Relaxed structures from a DFT study of interstitial He at the 1/2⟨110⟩ 60° dislocation in Rh (Fm-3m)

They can include metastable forms and reference structures, such as a clean host or a free molecule. Learned potentials proposed many of the starting structures, and made any amorphous part.

The defect in the dipole's cell (HeRh630), relaxed in PBEsol with the first 423 atoms held:
631
Lattice="40.6923 0 -0.6684 1.2043 26.2167 0.6924 0 0 8.0214" pbc="T T T"
Rh 39.639 9.877 -0.299
Rh 22.783 5.244 -0.15
Rh 38.204 7.618 -0.202
Rh 35.098 9.699 -0.171
Rh 36.579 11.949 -0.233
Rh 33.527 14.043 -0.163
Rh 33.828 0.95 -0.06
Rh 30.61 3.037 -0.112
Rh 35.337 3.162 -0.056
Rh 27.461 5.187 -0.125
Rh 32.133 5.243 -0.098
Rh 36.815 5.379 -0.078
Rh 24.398 7.395 -0.107
Rh 29.011 7.377 -0.102
Rh 19.806 7.525 -0.113
Rh 33.62 7.463 -0.122
Rh 25.966 9.565 -0.075
Rh 30.534 9.587 -0.102
Rh 21.406 9.667 -0.066
Rh 32.038 11.811 -0.119
Rh 38.6 1.124 0.007
Rh 40.088 3.338 0.003
Rh 2.021 7.829 0.24
Rh 0.868 5.543 0.703
Rh 35.343 20.712 0.672
Rh 36.815 22.917 0.705
Rh 38.303 25.131 0.701
Rh 2.701 1.299 0.774
Rh 40.088 20.876 0.786
Rh 41.566 23.092 0.764
Rh 7.524 1.367 0.937
Rh 4.237 3.482 0.891
Rh 40.325 14.306 0.942
Rh 38.699 18.637 0.91
Rh 12.33 1.321 1.006
Rh 9.119 3.534 1.036
Rh 40.47 7.722 1.049
Rh 38.845 12.043 1.031
Rh 37.264 16.377 1.008
Rh 13.991 3.427 1.091
Rh 5.761 5.64 1.101
Rh 37.373 9.78 1.11
Rh 35.793 14.118 1.095
Rh 31.446 0.884 1.229
Rh 25.124 5.201 1.198
Rh 29.797 5.202 1.227
Rh 20.435 5.313 1.179
Rh 34.471 5.305 1.249
Rh 15.682 5.508 1.171
Rh 10.679 5.668 1.161
Rh 22.096 7.448 1.227
Rh 26.704 7.371 1.234
Rh 31.317 7.41 1.23
Rh 35.918 7.533 1.186
Rh 17.535 7.624 1.223
Rh 13.092 7.872 1.235
Rh 32.817 9.634 1.207
Rh 34.31 11.87 1.167
Rh 36.211 1.033 1.312
Rh 32.972 3.09 1.255
Rh 37.709 3.246 1.306
Rh 39.172 5.462 1.281
Rh 8.712 7.89 1.279
Rh 23.683 9.601 1.267
Rh 28.251 9.561 1.252
Rh 19.139 9.757 1.275
Rh 14.644 9.988 1.295
Rh 10.167 10.113 1.344
Rh 16.198 12.118 1.341
Rh 4.257 7.856 1.431
Rh 5.706 10.07 1.444
Rh 7.198 12.293 1.428
Rh 11.697 12.292 1.371
Rh 13.247 14.443 1.402
Rh 8.709 14.504 1.432
Rh 2.382 25.305 1.436
Rh 2.685 12.212 1.54
Rh 4.172 14.444 1.496
Rh 1.112 16.556 1.548
Rh 5.676 16.668 1.478
Rh 10.244 16.691 1.451
Rh 2.59 18.792 1.498
Rh 7.199 18.879 1.478
Rh 11.812 18.861 1.483
Rh 4.077 21.012 1.474
Rh 13.427 21.012 1.526
Rh 8.749 21.069 1.501
Rh 5.6 23.218 1.488
Rh 7.151 25.407 1.544
Rh 1.209 9.975 1.613
Rh 10.326 23.24 1.551
Rh 11.919 25.398 1.622
Rh 35.906 25.035 1.999
Rh 0.304 1.219 2.051
Rh 1.797 3.434 2.077
Rh 37.731 20.793 2.1
Rh 39.194 23.009 2.075
Rh 40.692 25.222 2.07
Rh 5.11 1.342 2.204
Rh 40.986 18.722 2.196
Rh 9.931 1.367 2.315
Rh 6.673 3.512 2.323
Rh 3.327 5.594 2.303
Rh 41.111 12.137 2.288
Rh 39.531 16.474 2.272
Rh 36.434 18.532 2.334
Rh 14.732 1.227 2.363
Rh 16.392 3.313 2.441
Rh 11.568 3.517 2.406
Rh 39.639 9.877 2.374
Rh 36.579 11.949 2.441
Rh 38.059 14.212 2.351
Rh 35.003 16.28 2.438
Rh 22.783 5.244 2.524
Rh 27.461 5.187 2.549
Rh 18.073 5.403 2.511
Rh 13.223 5.612 2.504
Rh 8.193 5.663 2.482
Rh 38.204 7.618 2.472
Rh 35.098 9.699 2.502
Rh 33.527 14.043 2.511
Rh 33.828 0.95 2.613
Rh 30.61 3.037 2.562
Rh 35.337 3.162 2.617
Rh 32.133 5.243 2.576
Rh 36.815 5.379 2.596
Rh 24.398 7.395 2.567
Rh 29.011 7.377 2.572
Rh 19.806 7.525 2.561
Rh 33.62 7.463 2.552
Rh 15.296 7.746 2.563
Rh 10.905 7.923 2.589
Rh 25.966 9.565 2.599
Rh 30.534 9.587 2.572
Rh 21.406 9.667 2.608
Rh 16.886 9.868 2.619
Rh 32.038 11.811 2.554
Rh 38.6 1.124 2.681
Rh 40.088 3.338 2.677
Rh 6.492 7.859 2.666
Rh 7.936 10.096 2.723
Rh 12.404 10.082 2.652
Rh 13.949 12.223 2.691
Rh 9.446 12.31 2.731
Rh 4.946 12.263 2.812
Rh 6.442 14.485 2.795
Rh 10.978 14.492 2.751
Rh 3.393 16.621 2.843
Rh 7.96 16.694 2.798
Rh 12.528 16.655 2.783
Rh 4.893 18.845 2.82
Rh 9.506 18.885 2.816
Rh 1.739 20.95 2.801
Rh 6.413 21.054 2.822
Rh 3.238 23.165 2.794
Rh 4.764 25.371 2.82
Rh 2.021 7.829 2.913
Rh 3.464 10.04 2.855
Rh 1.901 14.385 2.884
Rh 11.086 21.055 2.852
Rh 7.963 23.243 2.859
Rh 12.687 23.206 2.908
Rh 9.538 25.418 2.928
Rh 14.3 25.339 2.979
Rh 35.343 20.712 3.346
Rh 2.701 1.299 3.447
Rh 0.868 5.543 3.376
Rh 36.815 22.917 3.379
Rh 41.566 23.092 3.438
Rh 38.303 25.131 3.375
Rh 40.088 20.876 3.459
Rh 7.524 1.367 3.611
Rh 4.237 3.482 3.565
Rh 40.325 14.306 3.616
Rh 38.699 18.637 3.584
Rh 12.33 1.321 3.679
Rh 9.119 3.534 3.71
Rh 40.47 7.722 3.722
Rh 38.845 12.043 3.705
Rh 37.264 16.377 3.682
Rh 13.991 3.427 3.765
Rh 15.682 5.508 3.845
Rh 5.761 5.64 3.775
Rh 10.679 5.668 3.835
Rh 37.373 9.78 3.784
Rh 34.31 11.87 3.84
Rh 35.793 14.118 3.769
Rh 31.446 0.884 3.903
Rh 32.972 3.09 3.929
Rh 25.124 5.201 3.871
Rh 29.797 5.202 3.901
Rh 20.435 5.313 3.852
Rh 34.471 5.305 3.923
Rh 22.096 7.448 3.901
Rh 26.704 7.371 3.908
Rh 31.317 7.41 3.904
Rh 35.918 7.533 3.86
Rh 17.535 7.624 3.897
Rh 13.092 7.872 3.909
Rh 23.683 9.601 3.941
Rh 28.251 9.561 3.926
Rh 32.817 9.634 3.881
Rh 19.139 9.757 3.949
Rh 36.211 1.033 3.985
Rh 37.709 3.246 3.98
Rh 39.172 5.462 3.955
Rh 8.712 7.89 3.953
Rh 14.644 9.988 3.969
Rh 10.167 10.113 4.018
Rh 16.198 12.118 4.015
Rh 11.697 12.292 4.044
Rh 4.257 7.856 4.105
Rh 5.706 10.07 4.117
Rh 7.198 12.293 4.102
Rh 13.247 14.443 4.076
Rh 8.709 14.504 4.106
Rh 10.244 16.691 4.125
Rh 4.077 21.012 4.148
Rh 2.382 25.305 4.11
Rh 2.685 12.212 4.213
Rh 4.172 14.444 4.17
Rh 1.112 16.556 4.222
Rh 5.676 16.668 4.152
Rh 2.59 18.792 4.172
Rh 7.199 18.879 4.152
Rh 11.812 18.861 4.156
Rh 13.427 21.012 4.2
Rh 8.749 21.069 4.175
Rh 5.6 23.218 4.161
Rh 10.326 23.24 4.225
Rh 7.151 25.407 4.217
Rh 1.209 9.975 4.286
Rh 11.919 25.398 4.295
Rh 0.304 1.219 4.725
Rh 39.194 23.009 4.749
Rh 35.906 25.035 4.672
Rh 40.692 25.222 4.744
Rh 1.797 3.434 4.751
Rh 37.731 20.793 4.774
Rh 5.11 1.342 4.877
Rh 39.531 16.474 4.946
Rh 40.986 18.722 4.87
Rh 14.732 1.227 5.036
Rh 9.931 1.367 4.989
Rh 6.672 3.512 4.996
Rh 3.327 5.594 4.977
Rh 39.639 9.877 5.048
Rh 41.111 12.137 4.962
Rh 38.059 14.212 5.025
Rh 36.434 18.532 5.008
Rh 16.392 3.313 5.115
Rh 11.568 3.517 5.079
Rh 38.204 7.618 5.146
Rh 36.579 11.949 5.114
Rh 35.003 16.28 5.112
Rh 30.61 3.037 5.236
Rh 22.783 5.244 5.198
Rh 27.461 5.187 5.223
Rh 32.133 5.243 5.25
Rh 18.073 5.403 5.184
Rh 13.223 5.612 5.177
Rh 8.193 5.663 5.156
Rh 24.398 7.395 5.241
Rh 29.011 7.377 5.246
Rh 19.806 7.525 5.234
Rh 33.62 7.463 5.226
Rh 15.296 7.746 5.237
Rh 30.534 9.587 5.246
Rh 35.098 9.699 5.176
Rh 32.038 11.811 5.228
Rh 33.527 14.043 5.185
Rh 33.828 0.95 5.287
Rh 35.337 3.162 5.291
Rh 40.088 3.338 5.35
Rh 36.815 5.379 5.27
Rh 6.492 7.859 5.34
Rh 10.905 7.923 5.263
Rh 25.966 9.565 5.272
Rh 21.406 9.667 5.282
Rh 16.886 9.868 5.293
Rh 12.404 10.082 5.325
Rh 38.6 1.124 5.354
Rh 7.936 10.096 5.397
Rh 13.949 12.223 5.365
Rh 9.446 12.31 5.404
Rh 10.978 14.492 5.425
Rh 3.464 10.04 5.529
Rh 4.946 12.263 5.486
Rh 6.442 14.485 5.469
Rh 3.393 16.621 5.517
Rh 7.96 16.694 5.472
Rh 12.528 16.655 5.456
Rh 4.893 18.845 5.494
Rh 9.506 18.885 5.49
Rh 1.739 20.95 5.475
Rh 6.413 21.054 5.496
Rh 11.086 21.055 5.526
Rh 3.238 23.165 5.468
Rh 7.963 23.243 5.533
Rh 4.764 25.371 5.494
Rh 2.021 7.829 5.587
Rh 1.901 14.385 5.557
Rh 12.687 23.206 5.582
Rh 9.538 25.418 5.602
Rh 14.3 25.339 5.653
Rh 0.868 5.543 6.05
Rh 35.343 20.712 6.02
Rh 38.303 25.131 6.049
Rh 2.701 1.299 6.121
Rh 40.088 20.876 6.133
Rh 36.815 22.917 6.052
Rh 41.566 23.092 6.112
Rh 4.237 3.482 6.239
Rh 7.524 1.367 6.284
Rh 40.325 14.306 6.29
Rh 38.699 18.637 6.258
Rh 12.33 1.321 6.353
Rh 13.991 3.427 6.438
Rh 9.119 3.534 6.383
Rh 5.761 5.64 6.449
Rh 40.47 7.722 6.396
Rh 38.845 12.043 6.378
Rh 35.793 14.118 6.442
Rh 37.264 16.377 6.356
Rh 25.124 5.201 6.545
Rh 20.435 5.313 6.526
Rh 15.682 5.508 6.518
Rh 10.679 5.668 6.509
Rh 35.918 7.533 6.533
Rh 37.373 9.78 6.457
Rh 34.31 11.87 6.514
Rh 31.446 0.884 6.576
Rh 32.972 3.09 6.603
Rh 29.797 5.202 6.575
Rh 34.471 5.305 6.596
Rh 39.172 5.462 6.629
Rh 22.096 7.448 6.574
Rh 26.704 7.371 6.581
Rh 31.317 7.41 6.577
Rh 17.535 7.624 6.571
Rh 8.712 7.89 6.627
Rh 13.092 7.872 6.583
Rh 23.683 9.601 6.614
Rh 28.251 9.561 6.599
Rh 32.817 9.634 6.554
Rh 19.139 9.757 6.622
Rh 14.644 9.988 6.643
Rh 36.211 1.033 6.659
Rh 37.709 3.246 6.654
Rh 10.167 10.113 6.691
Rh 16.198 12.118 6.689
Rh 11.697 12.292 6.718
Rh 4.257 7.856 6.778
Rh 5.706 10.071 6.791
Rh 7.198 12.293 6.775
Rh 4.172 14.444 6.843
Rh 13.247 14.443 6.75
Rh 8.709 14.504 6.78
Rh 5.676 16.668 6.826
Rh 10.244 16.691 6.799
Rh 2.59 18.792 6.846
Rh 7.199 18.879 6.826
Rh 11.812 18.861 6.83
Rh 4.077 21.012 6.821
Rh 8.749 21.069 6.848
Rh 5.6 23.218 6.835
Rh 2.382 25.305 6.784
Rh 2.685 12.212 6.887
Rh 1.112 16.556 6.895
Rh 13.427 21.012 6.874
Rh 10.326 23.24 6.898
Rh 7.151 25.407 6.891
Rh 1.209 9.975 6.96
Rh 11.919 25.398 6.969
Rh 35.906 25.035 7.346
Rh 0.304 1.219 7.398
Rh 1.797 3.434 7.424
Rh 37.731 20.793 7.447
Rh 39.194 23.009 7.422
Rh 40.692 25.222 7.417
Rh 40.986 18.722 7.544
Rh 5.11 1.342 7.551
Rh 41.111 12.137 7.635
Rh 39.531 16.474 7.62
Rh 14.732 1.227 7.71
Rh 9.931 1.367 7.662
Rh 6.672 3.512 7.67
Rh 3.327 5.594 7.651
Rh 38.059 14.212 7.698
Rh 36.434 18.532 7.681
Rh 16.392 3.313 7.788
Rh 11.568 3.517 7.753
Rh 8.193 5.663 7.829
Rh 35.003 16.28 7.785
Rh 18.073 5.403 7.858
Rh 13.223 5.612 7.851
Rh 15.296 7.746 7.911
Rh 10.905 7.924 7.936
Rh 6.492 7.859 8.014
Rh 16.886 9.868 7.967
Rh 12.404 10.082 7.999
Rh 13.949 12.223 8.038
Rh 7.936 10.096 8.07
Rh 9.446 12.31 8.078
Rh 6.442 14.485 8.143
Rh 10.978 14.492 8.1
Rh 7.96 16.694 8.146
Rh 12.528 16.655 8.131
Rh 1.739 20.95 8.149
Rh 3.238 23.165 8.142
Rh 3.464 10.04 8.202
Rh 4.946 12.263 8.16
Rh 1.901 14.385 8.232
Rh 3.393 16.621 8.191
Rh 4.893 18.845 8.168
Rh 9.506 18.885 8.164
Rh 6.413 21.054 8.171
Rh 11.086 21.055 8.2
Rh 7.963 23.243 8.207
Rh 4.764 25.371 8.168
Rh 12.687 23.206 8.256
Rh 14.3 25.339 8.327
Rh 9.538 25.418 8.276
Rh 19.524 1.009 -0.281
Rh 24.288 0.848 -0.238
Rh 29.068 0.858 -0.16
Rh 25.884 3.013 -0.171
Rh 21.159 3.111 -0.208
Rh 27.502 11.749 -0.058
Rh 29.014 13.96 -0.055
Rh 22.963 11.811 -0.028
Rh 24.513 13.96 0.003
Rh 26.046 16.132 0.024
Rh 23.104 18.346 0.128
Rh 27.529 18.345 0.08
Rh 25.945 20.532 0.177
Rh 30.509 20.616 0.298
Rh 22.222 22.825 0.28
Rh 27.191 22.762 0.375
Rh 23.88 24.909 0.379
He 24.202 20.574 0.527
Rh 32.004 22.783 0.505
Rh 28.726 24.909 0.456
Rh 33.521 24.962 0.606
Rh 17.129 1.121 1.041
Rh 26.672 0.835 1.13
Rh 21.911 0.91 1.076
Rh 23.525 3.045 1.146
Rh 18.782 3.207 1.116
Rh 34.192 18.425 1.132
Rh 28.247 3.014 1.194
Rh 31.266 13.989 1.236
Rh 32.749 16.211 1.191
Rh 25.233 11.761 1.297
Rh 29.768 11.77 1.254
Rh 20.699 11.895 1.319
Rh 26.766 13.941 1.316
Rh 28.275 16.153 1.324
Rh 22.26 14.029 1.357
Rh 17.761 14.249 1.382
Rh 23.808 16.167 1.395
Rh 19.319 16.387 1.429
Rh 14.803 16.587 1.442
Rh 25.32 18.323 1.442
Rh 29.735 18.385 1.375
Rh 20.901 18.515 1.485
Rh 16.394 18.728 1.489
Rh 18.087 20.855 1.543
Rh 22.621 20.607 1.606
Rh 28.141 20.6 1.593
Rh 19.799 22.955 1.606
Rh 15.047 23.144 1.587
Rh 24.669 22.751 1.686
Rh 26.299 24.882 1.747
Rh 21.473 25.028 1.691
Rh 16.683 25.251 1.659
Rh 32.902 20.661 1.775
Rh 29.589 22.764 1.758
Rh 31.12 24.923 1.861
Rh 34.421 22.825 1.975
Rh 24.291 0.847 2.436
Rh 19.522 1.01 2.393
Rh 29.063 0.852 2.514
Rh 25.884 3.013 2.503
Rh 21.16 3.11 2.467
Rh 27.502 11.75 2.617
Rh 22.963 11.812 2.646
Rh 29.014 13.959 2.621
Rh 30.507 16.177 2.602
Rh 31.961 18.389 2.609
Rh 18.446 12.001 2.667
Rh 24.514 13.959 2.675
Rh 20.012 14.141 2.707
Rh 15.509 14.358 2.73
Rh 26.045 16.136 2.703
Rh 21.566 16.268 2.751
Rh 17.069 16.497 2.773
Rh 23.132 18.378 2.798
Rh 27.504 18.381 2.767
Rh 18.663 18.63 2.828
Rh 14.109 18.806 2.824
Rh 25.612 20.575 2.902
Rh 20.417 20.752 2.903
Rh 15.751 20.943 2.873
Rh 17.414 23.056 2.935
Rh 30.494 20.616 2.974
Rh 27.122 22.717 3.038
Rh 22.2 22.834 2.972
Rh 19.073 25.147 3.009
Rh 23.879 24.921 3.055
Rh 28.702 24.892 3.131
Rh 31.999 22.777 3.181
Rh 33.517 24.96 3.28
Rh 17.128 1.122 3.715
Rh 26.674 0.834 3.805
Rh 21.916 0.903 3.751
Rh 23.523 3.045 3.82
Rh 18.782 3.206 3.789
Rh 34.194 18.424 3.805
Rh 28.245 3.012 3.867
Rh 29.769 11.768 3.927
Rh 31.267 13.988 3.909
Rh 32.749 16.211 3.865
Rh 25.234 11.761 3.97
Rh 20.699 11.896 3.993
Rh 26.764 13.948 3.99
Rh 22.26 14.034 4.03
Rh 28.275 16.16 3.994
Rh 29.726 18.387 4.046
Rh 17.764 14.254 4.056
Rh 23.808 16.165 4.067
Rh 19.324 16.388 4.101
Rh 14.804 16.587 4.115
Rh 25.306 18.32 4.124
Rh 20.919 18.515 4.154
Rh 16.397 18.731 4.163
Rh 22.976 20.641 4.218
Rh 18.09 20.855 4.218
Rh 28.076 20.593 4.258
Rh 24.651 22.712 4.33
Rh 19.792 22.956 4.283
Rh 15.047 23.144 4.261
Rh 16.683 25.252 4.332
Rh 29.565 22.748 4.426
Rh 26.291 24.876 4.426
Rh 21.468 25.033 4.365
Rh 32.93 20.663 4.45
Rh 31.111 24.916 4.534
Rh 34.429 22.829 4.649
Rh 24.292 0.846 5.11
Rh 19.523 1.012 5.069
Rh 21.158 3.113 5.14
Rh 29.06 0.849 5.187
Rh 25.884 3.013 5.177
Rh 27.502 11.749 5.289
Rh 22.963 11.812 5.319
Rh 18.446 12.001 5.34
Rh 29.014 13.958 5.291
Rh 30.507 16.177 5.274
Rh 31.962 18.391 5.277
Rh 24.513 13.96 5.352
Rh 20.011 14.14 5.381
Rh 15.509 14.359 5.403
Rh 26.045 16.138 5.375
Rh 21.565 16.266 5.424
Rh 17.069 16.497 5.447
Rh 27.5 18.376 5.439
Rh 23.123 18.372 5.481
Rh 18.666 18.629 5.495
Rh 14.108 18.805 5.497
Rh 20.434 20.752 5.537
Rh 15.746 20.943 5.546
Rh 25.521 20.567 5.554
Rh 30.505 20.613 5.634
Rh 22.211 22.833 5.632
Rh 17.413 23.056 5.609
Rh 27.104 22.694 5.713
Rh 23.885 24.914 5.733
Rh 19.074 25.147 5.683
Rh 28.693 24.883 5.802
Rh 32.003 22.778 5.85
Rh 33.519 24.961 5.952
Rh 21.913 0.908 6.424
Rh 17.129 1.121 6.389
Rh 26.67 0.832 6.476
Rh 23.524 3.044 6.493
Rh 28.245 3.012 6.541
Rh 18.781 3.207 6.464
Rh 32.748 16.211 6.539
Rh 34.192 18.425 6.479
Rh 25.233 11.761 6.644
Rh 29.769 11.77 6.601
Rh 31.266 13.989 6.583
Rh 20.699 11.896 6.666
Rh 26.765 13.941 6.664
Rh 22.259 14.029 6.705
Rh 17.762 14.25 6.73
Rh 23.806 16.166 6.74
Rh 28.276 16.153 6.666
Rh 29.737 18.38 6.711
Rh 19.32 16.387 6.773
Rh 14.804 16.587 6.789
Rh 25.303 18.331 6.814
Rh 20.908 18.519 6.828
Rh 16.395 18.729 6.835
Rh 22.718 20.594 6.83
Rh 28.156 20.585 6.923
Rh 18.088 20.855 6.883
Rh 15.047 23.144 6.935
Rh 24.657 22.693 7.007
Rh 19.797 22.956 6.954
Rh 21.473 25.028 7.036
Rh 16.683 25.252 7.006
Rh 32.909 20.662 7.123
Rh 29.597 22.76 7.096
Rh 26.288 24.872 7.1
Rh 31.122 24.923 7.206
Rh 34.424 22.826 7.322
Rh 30.507 16.178 7.949
Rh 18.446 11.999 8.013
Rh 31.963 18.388 7.953
Rh 20.009 14.139 8.056
Rh 15.508 14.358 8.077
Rh 21.556 16.253 8.098
Rh 17.069 16.496 8.121
Rh 18.661 18.629 8.17
Rh 14.109 18.806 8.171
Rh 20.404 20.752 8.216
Rh 15.76 20.944 8.219
Rh 17.417 23.058 8.283
Rh 19.073 25.147 8.357
